Relaxed surfaces of Li3Sn3PtCu5 (Cmc21)

Miller indices refer to the conventional cell with roughly a = 12.9 Å, b = 7.4 Å, c = 7.7 Å. A slab's termination, or an adsorbate's site, needn't be the most stable one. Unless it was free, the lattice is the bulk crystal's, which may come from another functional.

A (100) slab with H added as an adsorbate (20 Cu, 1 H, 12 Li, 4 Pt and 12 Sn atoms), relaxed in RPBE with the first 24 atoms held:
49
Lattice="7.6181 0 0 0 7.8371 0 0 0 25.287" pbc="T T F"
Li 7.597 0.071 5.742
Li 0.021 3.99 5.742
Sn 2.507 1.97 5.805
Sn 5.111 5.888 5.805
Cu 4.901 0.691 6.093
Cu 4.913 3.208 6.112
Cu 2.717 4.61 6.093
Cu 2.705 7.127 6.112
Pt 1.264 0.675 8.03
Cu 1.306 3.266 7.989
Pt 6.354 4.594 8.03
Cu 6.312 7.185 7.989
Sn 6.361 1.929 8.109
Sn 1.257 5.847 8.109
Li 3.803 0.029 8.264
Li 3.815 3.947 8.264
Sn 2.527 1.944 10.244
Li 0 3.912 10.238
Sn 5.091 5.862 10.244
Li 0 7.83 10.238
Cu 5.089 0.691 10.368
Cu 5.072 3.182 10.38
Cu 2.529 4.61 10.368
Cu 2.546 7.101 10.38
Cu 6.343 4.604 12.373
Cu 6.342 7.114 12.362
Li 3.789 0.136 12.536
Cu 1.231 0.691 12.469
Cu 1.227 3.187 12.458
Sn 1.289 5.864 12.523
Sn 6.332 1.946 12.612
Li 3.805 3.774 12.558
Sn 5.031 5.855 14.516
Li 7.546 4.115 14.598
Li 7.518 7.684 14.59
Pt 2.55 4.597 14.734
Cu 2.497 7.19 14.75
Pt 5.024 0.677 14.796
Sn 2.484 1.934 14.767
Cu 5.055 3.276 14.91
Cu 0.996 0.663 16.705
Cu 1.01 3.217 16.693
Cu 6.401 4.609 16.914
Sn 1.234 5.876 16.904
Cu 6.359 7.082 16.871
Sn 6.251 1.941 17.015
Li 3.825 4.343 17.13
Li 3.78 7.641 17.067
H 5.424 5.832 17.65

A (100) slab with H added as an adsorbate (20 Cu, 1 H, 12 Li, 4 Pt and 12 Sn atoms), relaxed in RPBE with the first 24 atoms held:
49
Lattice="7.6181 0 0 0 7.8371 0 0 0 25.287" pbc="T T F"
Li 7.597 0.071 5.742
Li 0.021 3.99 5.742
Sn 2.507 1.97 5.805
Sn 5.111 5.888 5.805
Cu 4.901 0.691 6.093
Cu 4.913 3.208 6.112
Cu 2.717 4.61 6.093
Cu 2.705 7.127 6.112
Pt 1.264 0.675 8.03
Cu 1.306 3.266 7.989
Pt 6.354 4.594 8.03
Cu 6.312 7.185 7.989
Sn 6.361 1.929 8.109
Sn 1.257 5.847 8.109
Li 3.803 0.029 8.264
Li 3.815 3.947 8.264
Sn 2.527 1.944 10.244
Li 0 3.912 10.238
Sn 5.091 5.862 10.244
Li 0 7.83 10.238
Cu 5.089 0.691 10.368
Cu 5.072 3.182 10.38
Cu 2.529 4.61 10.368
Cu 2.546 7.101 10.38
Cu 1.284 0.687 12.436
Cu 1.267 3.185 12.427
Cu 6.345 4.611 12.399
Cu 6.358 7.1 12.385
Sn 1.285 5.863 12.516
Li 3.83 0.044 12.566
Sn 6.311 1.942 12.574
Li 3.828 3.894 12.573
Li 7.572 0.02 14.507
Li 7.562 3.871 14.518
Sn 2.549 1.935 14.694
Pt 2.515 4.594 14.742
Sn 5.056 5.855 14.664
Cu 2.496 7.199 14.746
Pt 5.068 0.692 14.851
Cu 5.042 3.28 14.969
Cu 1.014 0.732 16.639
Cu 1.048 3.212 16.645
Cu 6.452 7.151 16.749
Cu 6.477 4.617 16.761
Sn 1.249 5.91 16.859
Sn 6.257 1.986 17.119
Li 3.733 7.691 17.112
Li 3.771 4.403 17.153
H 2.748 5.994 18.052

A (100) slab with S added as an adsorbate (20 Cu, 12 Li, 4 Pt, 1 S and 12 Sn atoms), relaxed in RPBE with the first 24 atoms held:
49
Lattice="7.6181 0 0 0 7.8371 0 0 0 25.287" pbc="T T F"
Li 7.597 0.071 5.742
Li 0.021 3.99 5.742
Sn 2.507 1.97 5.805
Sn 5.111 5.888 5.805
Cu 4.901 0.691 6.093
Cu 4.913 3.208 6.112
Cu 2.717 4.61 6.093
Cu 2.705 7.127 6.112
Pt 1.264 0.675 8.03
Cu 1.306 3.266 7.989
Pt 6.354 4.594 8.03
Cu 6.312 7.185 7.989
Sn 6.361 1.929 8.109
Sn 1.257 5.847 8.109
Li 3.803 0.029 8.264
Li 3.815 3.947 8.264
Sn 2.527 1.944 10.244
Li 0 3.912 10.238
Sn 5.091 5.862 10.244
Li 0 7.83 10.238
Cu 5.089 0.691 10.368
Cu 5.072 3.182 10.38
Cu 2.529 4.61 10.368
Cu 2.546 7.101 10.38
Cu 6.35 4.605 12.375
Cu 6.353 7.108 12.366
Li 3.802 0.082 12.54
Cu 1.244 0.686 12.46
Cu 1.235 3.189 12.455
Sn 1.295 5.866 12.531
Sn 6.334 1.944 12.608
Li 3.817 3.794 12.556
Li 7.525 4.084 14.596
Sn 5.065 5.849 14.604
Li 7.519 7.688 14.587
Sn 2.491 1.926 14.739
Pt 2.549 4.595 14.721
Pt 5.014 0.676 14.802
Cu 2.528 7.186 14.779
Cu 5.015 3.275 14.943
Cu 1.054 0.648 16.67
Cu 1.043 3.22 16.66
Sn 1.195 5.86 16.85
Sn 6.342 1.93 16.92
Cu 6.385 4.56 16.99
Cu 6.402 7.133 16.966
Li 3.739 4.322 17.249
Li 3.801 7.501 17.213
S 5.117 5.873 18.377

A (100) slab (20 Cu, 12 Li, 4 Pt and 12 Sn atoms), relaxed in RPBE with the first 24 atoms held:
48
Lattice="7.6181 0 0 0 7.8371 0 0 0 25.287" pbc="T T F"
Li 7.597 0.071 5.742
Li 0.021 3.99 5.742
Sn 2.507 1.97 5.805
Sn 5.111 5.888 5.805
Cu 4.901 0.691 6.093
Cu 4.913 3.208 6.112
Cu 2.717 4.61 6.093
Cu 2.705 7.127 6.112
Pt 1.264 0.675 8.03
Cu 1.306 3.266 7.989
Pt 6.354 4.594 8.03
Cu 6.312 7.185 7.989
Sn 6.361 1.929 8.109
Sn 1.257 5.847 8.109
Li 3.803 0.029 8.264
Li 3.815 3.947 8.264
Sn 2.527 1.944 10.244
Li 0 3.912 10.238
Sn 5.091 5.862 10.244
Li 0 7.83 10.238
Cu 5.089 0.691 10.368
Cu 5.072 3.182 10.38
Cu 2.529 4.61 10.368
Cu 2.546 7.101 10.38
Cu 1.278 0.692 12.42
Cu 1.262 3.183 12.409
Cu 6.342 4.609 12.42
Cu 6.36 7.1 12.407
Sn 1.287 5.863 12.544
Sn 6.33 1.942 12.552
Li 3.808 3.923 12.554
Li 3.814 7.836 12.558
Li 7.61 0.021 14.528
Li 0.006 3.954 14.527
Sn 2.558 1.93 14.673
Sn 5.065 5.851 14.675
Pt 5.073 0.681 14.789
Cu 5.115 3.272 14.82
Pt 2.545 4.599 14.77
Cu 2.501 7.185 14.812
Cu 1.093 0.695 16.699
Cu 1.105 3.216 16.677
Cu 6.532 4.616 16.707
Cu 6.519 7.129 16.692
Sn 6.316 1.972 17.007
Sn 1.314 5.893 17.025
Li 3.787 0.028 17.062
Li 3.832 4.025 17.058
